Tetragonal LaPdZn2Si from first principles

LaPdZn2Si was derived from LaPdAl2Si (I4mm; itself a constructed crystal) by replacing Al by Zn.

How was it computed?
Structure relaxed by r2SCAN in a DFT program. Relaxed separately: the hybrid HSE06.

Computing times, on virtual CPUs of a shared AMD EPYC server
Method | k-points | One run
r2SCAN | 10×10×10 | 68 s on 1 CPU
r2SCAN+SOC | 10×10×10 | 3.4 min on 1 CPU
HSE06 | 8×8×8 | 67 s on 6 CPUs
One run is the wall time to compute the 5-atom cell from scratch, at fixed geometry with those k-points, plus any analysis of its bands, orbitals and charges, which differs between methods.

The plasma energy is the unscreened one, from the bands' slopes on the Fermi surface, which was sampled on a fine grid of its own, and not on the k-mesh. It is not the plasmon's energy, which is shifted by transitions between bands. Among metals that have been measured, Drude fits to optical data mostly come within 10% of such values for simple and noble metals. They are up to about 40% lower for transition metals and their compounds, and lower still for strongly correlated ones. The mean over directions is a root mean square. The resistivity is only the part that phonons cause in a perfect, ordered crystal, by the Boltzmann equation with harmonic phonons and no thermal expansion. In tests, half of 74 compounds measured 1.1 to 2 times r2SCAN's value, or 1.2 to 2.1 times PBEsol's, in part from their defects. A quarter measured more, carbides often several times as much, and a few about a third less than was computed. The mean over directions is the inverse of the mean conductivity, and is near a polycrystal's value. HSE06 tends to make a metal's bands too wide and its moments too large, so a GGA is often nearer to measurement.

Where are the atoms?
The crystal is tetragonal (I4mm). Its primitive cell in POSCAR format:
LaPdZn2Si
1.0
-4.1999 0 0
0 4.1999 0
2.0999 -2.0999 -5.3862
Zn Si Pd La
2 1 1 1
Direct
0.7664 0.2664 0.5327
0.2664 0.7664 0.5327
0.4007 0.4007 0.8014
0.6253 0.6253 0.2507
0.0085 0.0085 0.017

What does the calculation predict?
Property | r2SCAN | HSE06
Formation energy (eV/atom) | −0.655 | −0.710
Volume per atom (Å³) | 19.00 | 19.25
Resistivity from phonons at 300 K (mean over directions), in μΩ cm | 17.8 | n/a
Drude plasma energy (mean over directions), in eV | 5.21 | n/a

It has no band gap in r2SCAN. It has none in HSE06 either.

What is known of its stability?
At 0 K, r2SCAN finds no imaginary vibration in a supercell of 135 atoms.